Relaxed crystal structures

RbClO4 (I41/amd), relaxed in PBE:
{"group": "I4_1/amd", "origin": 2, "cell": {"a": 5.456, "c": 14.428}, "sites": [["Rb", "4a", 0, 0.75, 0.125], ["Cl", "4b", 0, 0.25, 0.375], ["O", "16h", 0, 0.0293, 0.317]]}

RbClO4 (Cmcm), relaxed in PBE:
{"group": "Cmcm", "cell": {"a": 8.171, "b": 7.465, "c": 8.329}, "sites": [["Rb", "4c", 0, 0.6907, 0.25], ["Cl", "4c", 0, 0.1896, 0.25], ["O", "8g", 0.1458, 0.0751, 0.25], ["O", "8f", 0, 0.3044, 0.1071]]}

KClO4 (Cmcm), relaxed in PBE:
{"group": "Cmcm", "cell": {"a": 7.862, "b": 7.145, "c": 7.994}, "sites": [["K", "4c", 0, 0.6822, 0.25], ["Cl", "4c", 0, 0.1818, 0.25], ["O", "8g", 0.1515, 0.0621, 0.25], ["O", "8f", 0, 0.302, 0.1014]]}

Si6O11Cl2 (Fmm2), relaxed in PBE:
{"group": "Fmm2", "cell": {"a": 9.052, "b": 12.982, "c": 12.495}, "sites": [["Si", "8b", 0.25, 0.25, 0], ["Si", "8c", 0, 0.1195, 0.118], ["Si", "8c", 0, 0.1979, 0.3507], ["O", "4a", 0, 0, 0.0802], ["O", "8c", 0, 0.1217, 0.2486], ["O", "16e", 0.146, 0.1777, 0.4237], ["O", "16e", 0.1484, 0.1762, 0.0744], ["Cl", "8c", 0, 0.1516, 0.7975]]}

B3O4Cl (Fdd2), relaxed in PBE:
{"group": "Fdd2", "cell": {"a": 24.702, "b": 6.816, "c": 5.791}, "sites": [["B", "8a", 0, 0, 0.5], ["B", "16b", 0.0997, 0.9466, 0.5745], ["O", "16b", 0.0474, 1.0041, 0.6199], ["O", "16b", 0.1075, 0.7895, 0.4283], ["Cl", "8a", 0, 0, 0.1927]]}

B3O4Cl (I41), relaxed in PBE:
{"group": "I4_1", "cell": {"a": 11.426, "c": 6.007}, "sites": [["B", "4a", 0, 0, 0.2836], ["B", "8b", 0.8347, 0.1425, 0.2051], ["O", "8b", 0.9126, 0.0525, 0.1671], ["O", "8b", 0.7308, 0.1364, 1.0949], ["Cl", "4a", 0, 0, 0.5802]]}
